Relaxed surfaces of YCo2B2 (I4/mmm)

Miller indices refer to the conventional cell with roughly a = 3.5 Å, c = 9.4 Å. A slab's termination, or an adsorbate's site, needn't be the most stable one. Unless it was free, the lattice is the bulk crystal's, which may come from another functional.

A (001) slab with H added as an adsorbate (8 B, 8 Co, 1 H and 4 Y atoms), relaxed in RPBE with the first 11 atoms held:
21
Lattice="5.0493 0 0 0 5.0493 0 0 0 24.8112" pbc="T T F"
Y 0 0 6.717
B 2.525 0 7.896
B 0 2.525 7.896
Co 1.286 1.286 8.791
Co 3.764 1.286 8.791
Co 1.286 3.764 8.791
Co 3.764 3.764 8.791
B 0 0 9.679
B 2.525 2.525 9.789
Y 2.525 0 11.156
Y 0 2.525 11.156
B 0 0 12.566
B 2.525 2.525 12.657
Co 1.238 1.241 13.548
Co 3.812 1.241 13.548
Co 1.238 3.808 13.548
Co 3.812 3.808 13.548
B 2.525 0 14.422
B 0 2.525 14.567
Y 2.525 2.525 15.613
H 0 2.525 15.884

A (001) slab with H added as an adsorbate (8 B, 8 Co, 1 H and 4 Y atoms), relaxed in RPBE with the first 11 atoms held:
21
Lattice="5.0493 0 0 0 5.0493 0 0 0 24.8112" pbc="T T F"
Y 0 0 6.717
B 2.525 0 7.896
B 0 2.525 7.896
Co 1.286 1.286 8.791
Co 3.764 1.286 8.791
Co 1.286 3.764 8.791
Co 3.764 3.764 8.791
B 0 0 9.679
B 2.525 2.525 9.789
Y 2.525 0 11.156
Y 0 2.525 11.156
B 5.046 0.002 12.547
B 2.53 2.526 12.635
Co 1.254 1.242 13.517
Co 3.8 1.243 13.525
Co 1.254 3.81 13.516
Co 3.8 3.809 13.524
B 0.004 2.527 14.304
B 2.528 0.001 14.403
Y 2.434 2.528 15.77
H 0.68 2.495 16.95

A (001) slab with OH added as an adsorbate (8 B, 8 Co, 1 H, 1 O and 4 Y atoms), relaxed in RPBE with the first 11 atoms held:
22
Lattice="5.0493 0 0 0 5.0493 0 0 0 24.8112" pbc="T T F"
Y 0 0 6.717
B 2.525 0 7.896
B 0 2.525 7.896
Co 1.286 1.286 8.791
Co 3.764 1.286 8.791
Co 1.286 3.764 8.791
Co 3.764 3.764 8.791
B 0 0 9.679
B 2.525 2.525 9.789
Y 2.525 0 11.156
Y 0 2.525 11.156
B 0 0 12.533
B 2.525 2.524 12.641
Co 1.244 1.244 13.508
Co 3.805 1.244 13.508
Co 1.244 3.804 13.508
Co 3.805 3.804 13.508
B 0 2.524 14.339
B 2.525 5.049 14.34
Y 2.525 2.522 15.802
O 2.525 2.517 17.832
H 2.528 2.52 18.795

A (001) slab with OH added as an adsorbate (8 B, 8 Co, 1 H, 1 O and 4 Y atoms), relaxed in RPBE with the first 11 atoms held:
22
Lattice="5.0493 0 0 0 5.0493 0 0 0 24.8112" pbc="T T F"
Y 0 0 6.717
B 2.525 0 7.896
B 0 2.525 7.896
Co 1.286 1.286 8.791
Co 3.764 1.286 8.791
Co 1.286 3.764 8.791
Co 3.764 3.764 8.791
B 0 0 9.679
B 2.525 2.525 9.789
Y 2.525 0 11.156
Y 0 2.525 11.156
B 0 0.004 12.563
B 2.525 2.517 12.648
Co 1.25 3.814 13.528
Co 3.799 3.814 13.527
Co 1.242 1.241 13.559
Co 3.808 1.24 13.559
B 5.049 2.544 14.505
B 2.525 5.038 14.459
Y 2.525 2.477 15.649
O 0 2.773 16.148
H 5.037 3.755 16.176

A (001) slab with C added as an adsorbate (16 B, 1 C, 16 Co and 8 Y atoms), relaxed in RPBE with the first 22 atoms held:
41
Lattice="5.0493 5.0493 0 -5.0493 5.0493 0 0 0 24.8112" pbc="T T F"
Y 0 0 6.717
Y 0 5.049 6.717
B 0 2.525 7.896
B -2.525 5.049 7.896
B 2.525 5.049 7.896
B 0 7.574 7.896
Co -1.286 1.286 8.79
Co 1.286 1.286 8.79
Co -3.764 3.764 8.79
Co -1.286 3.764 8.79
Co 1.286 3.764 8.79
Co 3.764 3.764 8.79
Co -1.286 6.335 8.79
Co 1.286 6.335 8.79
B 0 0 9.679
B 0 5.049 9.679
B -2.525 2.525 9.789
B 2.525 2.525 9.789
Y 0 2.525 11.156
Y -2.525 5.049 11.156
Y 2.525 5.049 11.156
Y 0 7.574 11.156
B 0.016 5.049 12.526
B 5.033 5.049 12.526
B -2.525 2.528 12.639
B -2.525 7.571 12.639
Co 1.237 1.244 13.477
Co -1.237 3.805 13.477
Co 1.249 3.804 13.517
Co 3.8 3.804 13.517
Co -1.237 6.293 13.477
Co 1.249 6.295 13.517
Co 3.8 6.295 13.517
Co 1.237 8.854 13.477
B 0 2.525 14.328
B 2.525 5.049 14.339
B 0 7.574 14.328
B -2.525 5.049 14.565
Y -2.525 2.752 15.709
Y -2.525 7.346 15.709
C -2.526 5.049 16.067

A (001) slab with CH3 added as an adsorbate (16 B, 1 C, 16 Co, 3 H and 8 Y atoms), relaxed in RPBE with the first 22 atoms held:
44
Lattice="5.0493 5.0493 0 -5.0493 5.0493 0 0 0 24.8112" pbc="T T F"
Y 0 0 6.717
Y 0 5.049 6.717
B 0 2.525 7.896
B -2.525 5.049 7.896
B 2.525 5.049 7.896
B 0 7.574 7.896
Co -1.286 1.286 8.79
Co 1.286 1.286 8.79
Co -3.764 3.764 8.79
Co -1.286 3.764 8.79
Co 1.286 3.764 8.79
Co 3.764 3.764 8.79
Co -1.286 6.335 8.79
Co 1.286 6.335 8.79
B 0 0 9.679
B 0 5.049 9.679
B -2.525 2.525 9.789
B 2.525 2.525 9.789
Y 0 2.525 11.156
Y -2.525 5.049 11.156
Y 2.525 5.049 11.156
Y 0 7.574 11.156
B 0 0 12.525
B 0 5.049 12.525
B -2.525 2.525 12.633
B 2.524 2.525 12.644
Co -1.242 1.242 13.517
Co 1.24 1.24 13.518
Co -3.808 3.808 13.516
Co -1.242 3.807 13.517
Co 1.24 3.809 13.518
Co 3.809 3.809 13.517
Co -1.24 6.289 13.517
Co 1.242 6.291 13.516
B 0.005 2.525 14.386
B 2.525 5.045 14.384
B -2.525 5.054 14.384
B -0.004 7.574 14.382
Y -2.523 2.525 15.581
Y -2.519 7.574 15.769
C -2.473 7.574 18.191
H 3.096 3.405 18.622
H -1.953 6.694 18.622
H 1.571 2.525 18.662

A (001) slab (12 B, 12 Co and 6 Y atoms), relaxed in r2SCAN:
30
Lattice="4.9948 0 0 0 4.9948 0 0 0 29.4274" pbc="T T F"
Y 0 0 7.956
B 2.497 0 9.144
B 0 2.497 9.15
Co 1.271 1.271 10.017
Co 3.723 1.271 10.017
Co 1.271 3.724 10.017
Co 3.723 3.724 10.017
B 0 0 10.881
B 2.497 2.497 10.97
Y 2.497 0 12.365
Y 0 2.497 12.365
B 0 0 13.8
B 2.497 2.497 13.815
Co 1.248 1.249 14.714
Co 3.747 1.249 14.714
Co 1.248 3.746 14.714
Co 3.747 3.746 14.714
B 2.497 0 15.612
B 0 2.497 15.627
Y 0 0 17.063
Y 2.497 2.497 17.062
B 2.497 0 18.458
B 0 2.497 18.547
Co 1.271 1.227 19.411
Co 3.723 1.227 19.411
Co 1.271 3.768 19.411
Co 3.723 3.768 19.411
B 0 0 20.277
B 2.497 2.497 20.284
Y 0 2.497 21.471

A (001) slab (6 B, 6 Co and 3 Y atoms), relaxed in r2SCAN with the first 5 atoms held:
15
Lattice="3.5318 0 0 0 3.5318 0 0 0 27.9692" pbc="T T F"
Y 1.766 1.766 12.359
B 0 0 13.817
Co 1.766 0 14.714
Co 0 1.766 14.714
B 1.766 1.766 15.61
Y 0 0 7.802
B 1.766 1.766 8.974
Co 1.766 0 9.988
Co 0 1.766 9.988
B 0 0 10.874
Y 0 0 17.062
B 1.766 1.766 18.565
Co 1.766 0 19.414
Co 0 1.766 19.414
B 0 0 20.105

A (103) slab (12 B, 12 Co and 6 Y atoms), relaxed in r2SCAN:
30
Lattice="3.5318 0 0 -1.7659 7.0882 0 0 0 28.2054" pbc="T T F"
Co 1.766 1.629 7.818
B 0 6.819 8.248
Y 1.766 4.445 8.315
B 0 2.247 8.385
Co 0 0.266 8.834
Co 0 5.992 10
B 0 4.042 10.445
Y 1.766 1.786 10.572
B 1.766 6.589 10.672
Co 1.766 4.668 11.154
Co 0 3.362 12.328
B 0 1.445 12.845
Y 0 6.251 12.937
B 1.766 3.956 12.998
Co 1.766 2.049 13.512
Co 0 0.738 14.693
B 1.766 5.919 15.207
Y 0 3.624 15.269
B 1.766 1.341 15.36
Co 0 6.512 15.877
Co 1.766 5.206 17.051
B 1.766 3.286 17.534
Y 0 1.001 17.633
B 0 5.833 17.76
Co 0 3.883 18.205
Co 1.766 2.52 19.371
B 1.766 0.54 19.82
Y 1.766 5.429 19.89
B 0 3.055 19.957
Co 0 1.157 20.387

A (105) slab (28 B, 28 Co and 14 Y atoms), relaxed in r2SCAN:
70
Lattice="7.0637 0 0 -1.7659 10.0069 0 0 0 26.9343" pbc="T T F"
Y 0.001 0.175 7.907
B 1.771 2.368 8.275
B 5.294 2.36 8.272
Co 1.778 4.275 8.266
Co 5.289 4.265 8.265
Co 0.001 2.717 8.916
Co 3.533 2.659 8.936
B 0.004 4.747 8.882
B 3.531 4.674 8.965
Y 1.765 6.947 9.311
Y 5.294 6.844 9.386
Co 1.778 1.076 9.729
Co 5.286 1.074 9.729
B -0.031 9.066 9.724
B 3.563 9.064 9.725
B 0.001 1.501 10.502
B 3.532 1.497 10.514
Co 1.766 9.546 10.509
Co 5.298 9.537 10.584
Y 1.765 3.781 10.969
Y 5.298 3.755 10.981
B 0 6.009 11.394
B 3.532 5.998 11.389
Co -0.007 7.994 11.389
Co 3.539 7.991 11.388
Co 1.766 6.438 12.2
Co 5.297 6.432 12.214
B 1.766 8.419 12.153
B 5.297 8.418 12.225
Y 1.77 0.645 12.638
Y 5.293 0.637 12.64
Co 0 4.88 13.038
Co 3.531 4.879 13.041
B 0 2.896 13.093
B 3.533 2.902 13.121
B 1.765 5.304 13.814
B 5.298 5.31 13.841
Co 1.767 3.327 13.893
Co 5.297 3.326 13.896
Y 0.004 7.569 14.294
Y 3.527 7.562 14.296
Co 0.001 1.774 14.72
Co 3.531 1.768 14.734
B 5.298 9.795 14.709
B 1.766 9.795 14.781
Co 1.759 0.216 15.547
Co 5.305 0.212 15.545
B 1.766 2.208 15.545
B 5.298 2.197 15.54
Y 3.533 4.426 15.965
Y -0.001 4.451 15.954
Co 5.297 8.677 16.35
B 1.766 6.709 16.421
B 5.297 6.705 16.432
Co 1.766 8.667 16.426
Co 0.012 7.132 17.206
Co 3.519 7.13 17.206
B -0.031 9.149 17.209
B 3.563 9.147 17.21
Y 0.004 1.363 17.548
Y 3.533 1.26 17.623
B 1.767 3.532 17.969
Co 1.765 5.548 17.998
Co 5.297 5.49 18.018
B 5.293 3.459 18.053
Co 0.009 3.941 18.67
Co 3.52 3.931 18.668
B 0.003 5.847 18.663
B 3.527 5.838 18.659
Y 5.297 8.031 19.027

A (116) slab (16 B, 16 Co and 8 Y atoms), relaxed in r2SCAN:
40
Lattice="4.9948 0 0 0 8.8492 0 0 0 24.7918" pbc="T T F"
B 0 3.463 7.814
Y 0 0.46 7.88
Co 1.267 4.909 7.882
Co 3.728 4.909 7.882
B 0 6.359 8.059
B 2.497 1.099 8.924
Co 1.279 2.695 9.035
Co 3.716 2.695 9.035
Y 2.497 7.114 9.092
B 2.497 4.284 9.248
B 0 7.853 10.26
Co 1.253 0.569 10.391
Co 3.742 0.569 10.391
B 0 2.09 10.419
Y 0 4.971 10.398
B 2.497 5.763 11.622
Y 2.497 2.886 11.734
Co 1.246 7.314 11.72
Co 3.749 7.314 11.72
B 2.497 8.839 11.823
B 0 3.691 12.969
Y 0 0.795 13.058
Co 1.251 5.216 13.072
Co 3.744 5.216 13.072
B 0 6.767 13.17
B 2.497 1.591 14.373
Co 1.244 3.112 14.401
Co 3.751 3.112 14.401
Y 2.497 7.559 14.394
B 2.497 4.677 14.532
B 0 8.246 15.543
Y 0 5.416 15.7
Co 1.219 0.985 15.757
Co 3.776 0.985 15.757
B 0 2.582 15.868
B 2.497 6.171 16.733
Y 2.497 3.221 16.912
Co 1.231 7.621 16.91
Co 3.764 7.621 16.91
B 2.497 0.218 16.978
